Relaxed structures: MgAg2InF7

In MgAg2InF7, one In atom in 4 was replaced by Al, Ti or Cd. All runs used one cell of 44 atoms, in which the atoms and the lattice relaxed.

MgAg2InF7 (Imma), relaxed in r2SCAN:
{"group": "Imma", "cell": {"a": 7.466, "b": 10.582, "c": 7.804}, "sites": [["Ag", "4a", 0, 0, 0], ["Ag", "4d", 0.25, 0.25, 0.75], ["F", "4e", 0, 0.25, 0.1848], ["F", "8h", 0, 0.1012, 0.731], ["F", "16j", 0.2073, 0.1191, 0.4291], ["In", "4b", 0, 0, 0.5], ["Mg", "4c", 0.25, 0.25, 0.25]]}

MgAg2InF7 (Imma), relaxed in PBEsol:
{"group": "Imma", "cell": {"a": 7.454, "b": 10.604, "c": 7.803}, "sites": [["Ag", "4a", 0, 0, 0], ["Ag", "4d", 0.25, 0.25, 0.75], ["F", "4e", 0, 0.25, 0.186], ["F", "8h", 0, 0.1017, 0.7324], ["F", "16j", 0.2087, 0.1188, 0.4305], ["In", "4b", 0, 0, 0.5], ["Mg", "4c", 0.25, 0.25, 0.25]]}

MgAg2InF7 (Imma), relaxed in r2SCAN+D3(BJ)-ATM:
{"group": "Imma", "cell": {"a": 7.455, "b": 10.554, "c": 7.769}, "sites": [["Ag", "4a", 0, 0, 0], ["Ag", "4d", 0.25, 0.25, 0.75], ["F", "4e", 0, 0.25, 0.1846], ["F", "8h", 0, 0.1015, 0.7316], ["F", "16j", 0.2077, 0.1192, 0.4295], ["In", "4b", 0, 0, 0.5], ["Mg", "4c", 0.25, 0.25, 0.25]]}

Al substituting for In in MgAg2InF7 (Imma), 1 in 4, relaxed in r2SCAN:
{"group": "P2/m", "cell": {"a": 7.771, "b": 7.394, "c": 10.427, "beta": 90.77}, "sites": [["Ag", "1a", 0, 0, 0], ["Ag", "1c", 0, 0, 0.5], ["Ag", "1e", 0.5, 0.5, 0], ["Ag", "1h", 0.5, 0.5, 0.5], ["Ag", "4o", 0.2601, 0.2439, 0.2424], ["Al", "1d", 0.5, 0, 0], ["F", "2m", 0.1815, 0, 0.7406], ["F", "2m", 0.2663, 0, 0.3997], ["F", "2m", 0.2937, 0, 0.0832], ["F", "2n", 0.2278, 0.5, 0.3915], ["F", "2n", 0.2338, 0.5, 0.1], ["F", "2n", 0.3307, 0.5, 0.7763], ["F", "4o", 0.068, 0.2894, 0.8799], ["F", "4o", 0.0911, 0.2973, 0.6167], ["F", "4o", 0.4266, 0.1766, 0.8925], ["F", "4o", 0.4414, 0.2098, 0.6256], ["In", "1b", 0, 0.5, 0], ["In", "1f", 0, 0.5, 0.5], ["In", "1g", 0.5, 0, 0.5], ["Mg", "4o", 0.2578, 0.247, 0.7568]]}

Al substituting for In in MgAg2InF7 (Imma), 1 in 4, relaxed in PBEsol:
{"group": "P2/m", "cell": {"a": 7.781, "b": 7.385, "c": 10.442, "beta": 90.74}, "sites": [["Ag", "1a", 0, 0, 0], ["Ag", "1c", 0, 0, 0.5], ["Ag", "1e", 0.5, 0.5, 0], ["Ag", "1h", 0.5, 0.5, 0.5], ["Ag", "4o", 0.2643, 0.2451, 0.2426], ["Al", "1d", 0.5, 0, 0], ["F", "2m", 0.1826, 0, 0.7387], ["F", "2m", 0.2657, 0, 0.3991], ["F", "2m", 0.293, 0, 0.085], ["F", "2n", 0.2295, 0.5, 0.3912], ["F", "2n", 0.2353, 0.5, 0.1], ["F", "2n", 0.3293, 0.5, 0.7787], ["F", "4o", 0.0653, 0.2876, 0.8798], ["F", "4o", 0.0908, 0.2964, 0.6159], ["F", "4o", 0.426, 0.1772, 0.8929], ["F", "4o", 0.4428, 0.2118, 0.6254], ["In", "1b", 0, 0.5, 0], ["In", "1f", 0, 0.5, 0.5], ["In", "1g", 0.5, 0, 0.5], ["Mg", "4o", 0.2571, 0.2473, 0.7569]]}

Al substituting for In in MgAg2InF7 (Imma), 1 in 4, relaxed in r2SCAN+D3(BJ)-ATM:
{"group": "P2/m", "cell": {"a": 7.736, "b": 7.381, "c": 10.401, "beta": 90.71}, "sites": [["Ag", "1a", 0, 0, 0], ["Ag", "1c", 0, 0, 0.5], ["Ag", "1e", 0.5, 0.5, 0], ["Ag", "1h", 0.5, 0.5, 0.5], ["Ag", "4o", 0.2574, 0.2434, 0.2424], ["Al", "1d", 0.5, 0, 0], ["F", "2m", 0.1808, 0, 0.7404], ["F", "2m", 0.2659, 0, 0.3992], ["F", "2m", 0.293, 0, 0.0833], ["F", "2n", 0.2283, 0.5, 0.3912], ["F", "2n", 0.234, 0.5, 0.1004], ["F", "2n", 0.3307, 0.5, 0.7764], ["F", "4o", 0.0672, 0.289, 0.8795], ["F", "4o", 0.0906, 0.2969, 0.6169], ["F", "4o", 0.4266, 0.1768, 0.8925], ["F", "4o", 0.4418, 0.2102, 0.6256], ["In", "1b", 0, 0.5, 0], ["In", "1f", 0, 0.5, 0.5], ["In", "1g", 0.5, 0, 0.5], ["Mg", "4o", 0.258, 0.247, 0.7568]]}

Ti substituting for In in MgAg2InF7 (Imma), 1 in 4, spin-polarized, relaxed in r2SCAN:
{"group": "P2/m", "cell": {"a": 7.774, "b": 7.444, "c": 10.536, "beta": 90.53}, "sites": [["Ag", "1a", 0, 0, 0], ["Ag", "1c", 0, 0, 0.5], ["Ag", "1e", 0.5, 0.5, 0], ["Ag", "1h", 0.5, 0.5, 0.5], ["Ag", "4o", 0.2396, 0.2466, 0.249], ["F", "2m", 0.1823, 0, 0.7474], ["F", "2m", 0.2668, 0, 0.3989], ["F", "2m", 0.2832, 0, 0.0946], ["F", "2n", 0.2303, 0.5, 0.398], ["F", "2n", 0.232, 0.5, 0.1019], ["F", "2n", 0.3205, 0.5, 0.7633], ["F", "4o", 0.0706, 0.2901, 0.8816], ["F", "4o", 0.0757, 0.2947, 0.6201], ["F", "4o", 0.4302, 0.1941, 0.8866], ["F", "4o", 0.4324, 0.2078, 0.6215], ["In", "1b", 0, 0.5, 0], ["In", "1f", 0, 0.5, 0.5], ["In", "1g", 0.5, 0, 0.5], ["Mg", "4o", 0.2538, 0.2487, 0.7529], ["Ti", "1d", 0.5, 0, 0]]}

Ti substituting for In in MgAg2InF7 (Imma), 1 in 4, spin-polarized, relaxed in PBEsol (doubtful):
{"group": "P2/m", "cell": {"a": 7.862, "b": 7.413, "c": 10.556, "beta": 90.33}, "sites": [["Ag", "1a", 0, 0, 0], ["Ag", "1c", 0, 0, 0.5], ["Ag", "1e", 0.5, 0.5, 0], ["Ag", "1h", 0.5, 0.5, 0.5], ["Ag", "4o", 0.2125, 0.2438, 0.2521], ["F", "2m", 0.182, 0, 0.7471], ["F", "2m", 0.267, 0, 0.3989], ["F", "2m", 0.2923, 0, 0.0905], ["F", "2n", 0.2306, 0.5, 0.3997], ["F", "2n", 0.2335, 0.5, 0.0995], ["F", "2n", 0.3184, 0.5, 0.7743], ["F", "4o", 0.0672, 0.2855, 0.8813], ["F", "4o", 0.0759, 0.2943, 0.621], ["F", "4o", 0.4213, 0.1851, 0.8918], ["F", "4o", 0.4317, 0.2099, 0.6222], ["In", "1b", 0, 0.5, 0], ["In", "1f", 0, 0.5, 0.5], ["In", "1g", 0.5, 0, 0.5], ["Mg", "4o", 0.2534, 0.2488, 0.7522], ["Ti", "1d", 0.5, 0, 0]]}

Ti substituting for In in MgAg2InF7 (Imma), 1 in 4, spin-polarized, relaxed in r2SCAN+D3(BJ)-ATM:
{"group": "P2/m", "cell": {"a": 7.739, "b": 7.432, "c": 10.507, "beta": 90.5}, "sites": [["Ag", "1a", 0, 0, 0], ["Ag", "1c", 0, 0, 0.5], ["Ag", "1e", 0.5, 0.5, 0], ["Ag", "1h", 0.5, 0.5, 0.5], ["Ag", "4o", 0.2424, 0.2467, 0.2488], ["F", "2m", 0.1829, 0, 0.7472], ["F", "2m", 0.2664, 0, 0.3987], ["F", "2m", 0.2819, 0, 0.0944], ["F", "2n", 0.2307, 0.5, 0.3972], ["F", "2n", 0.2325, 0.5, 0.1022], ["F", "2n", 0.3218, 0.5, 0.7636], ["F", "4o", 0.0708, 0.29, 0.8815], ["F", "4o", 0.0764, 0.2945, 0.6199], ["F", "4o", 0.4315, 0.1944, 0.8862], ["F", "4o", 0.4337, 0.2083, 0.6218], ["In", "1b", 0, 0.5, 0], ["In", "1f", 0, 0.5, 0.5], ["In", "1g", 0.5, 0, 0.5], ["Mg", "4o", 0.2541, 0.2488, 0.7529], ["Ti", "1d", 0.5, 0, 0]]}

Cd substituting for In in MgAg2InF7 (Imma), 1 in 4, spin-polarized, relaxed in r2SCAN:
{"group": "P2/m", "cell": {"a": 7.698, "b": 7.466, "c": 10.638, "beta": 90.47}, "sites": [["Ag", "1a", 0, 0, 0], ["Ag", "1c", 0, 0, 0.5], ["Ag", "1e", 0.5, 0.5, 0], ["Ag", "1h", 0.5, 0.5, 0.5], ["Ag", "4o", 0.2719, 0.2499, 0.2488], ["Cd", "1d", 0.5, 0, 0], ["F", "2m", 0.1925, 0, 0.759], ["F", "2m", 0.2383, 0, 0.1046], ["F", "2m", 0.2636, 0, 0.4004], ["F", "2n", 0.2324, 0.5, 0.103], ["F", "2n", 0.2335, 0.5, 0.3992], ["F", "2n", 0.3107, 0.5, 0.7356], ["F", "4o", 0.0669, 0.2889, 0.6193], ["F", "4o", 0.0798, 0.2913, 0.8859], ["F", "4o", 0.4278, 0.2065, 0.6168], ["F", "4o", 0.4485, 0.2263, 0.8726], ["In", "1b", 0, 0.5, 0], ["In", "1f", 0, 0.5, 0.5], ["In", "1g", 0.5, 0, 0.5], ["Mg", "4o", 0.2532, 0.2506, 0.7509]]}

Cd substituting for In in MgAg2InF7 (Imma), 1 in 4, spin-polarized, relaxed in PBEsol:
{"group": "P2/m", "cell": {"a": 7.693, "b": 7.455, "c": 10.666, "beta": 90.6}, "sites": [["Ag", "1a", 0, 0, 0], ["Ag", "1c", 0, 0, 0.5], ["Ag", "1e", 0.5, 0.5, 0], ["Ag", "1h", 0.5, 0.5, 0.5], ["Ag", "4o", 0.2736, 0.2493, 0.2484], ["Cd", "1d", 0.5, 0, 0], ["F", "2m", 0.1953, 0, 0.7579], ["F", "2m", 0.2386, 0, 0.1061], ["F", "2m", 0.2609, 0, 0.4009], ["F", "2n", 0.2342, 0.5, 0.1039], ["F", "2n", 0.235, 0.5, 0.3983], ["F", "2n", 0.312, 0.5, 0.7335], ["F", "4o", 0.067, 0.2875, 0.6184], ["F", "4o", 0.08, 0.2917, 0.8856], ["F", "4o", 0.4319, 0.2077, 0.6174], ["F", "4o", 0.4508, 0.2275, 0.8733], ["In", "1b", 0, 0.5, 0], ["In", "1f", 0, 0.5, 0.5], ["In", "1g", 0.5, 0, 0.5], ["Mg", "4o", 0.2541, 0.2509, 0.7509]]}

Cd substituting for In in MgAg2InF7 (Imma), 1 in 4, spin-polarized, relaxed in r2SCAN+D3(BJ)-ATM:
{"group": "P2/m", "cell": {"a": 7.662, "b": 7.458, "c": 10.608, "beta": 90.54}, "sites": [["Ag", "1a", 0, 0, 0], ["Ag", "1c", 0, 0, 0.5], ["Ag", "1e", 0.5, 0.5, 0], ["Ag", "1h", 0.5, 0.5, 0.5], ["Ag", "4o", 0.2704, 0.25, 0.2489], ["Cd", "1d", 0.5, 0, 0], ["F", "2m", 0.192, 0, 0.7594], ["F", "2m", 0.2389, 0, 0.1049], ["F", "2m", 0.2632, 0, 0.3995], ["F", "2n", 0.2335, 0.5, 0.1031], ["F", "2n", 0.2339, 0.5, 0.3988], ["F", "2n", 0.3101, 0.5, 0.7351], ["F", "4o", 0.0655, 0.2884, 0.6197], ["F", "4o", 0.0788, 0.2912, 0.8855], ["F", "4o", 0.4274, 0.2068, 0.6166], ["F", "4o", 0.4488, 0.2269, 0.8726], ["In", "1b", 0, 0.5, 0], ["In", "1f", 0, 0.5, 0.5], ["In", "1g", 0.5, 0, 0.5], ["Mg", "4o", 0.2529, 0.2506, 0.7509]]}
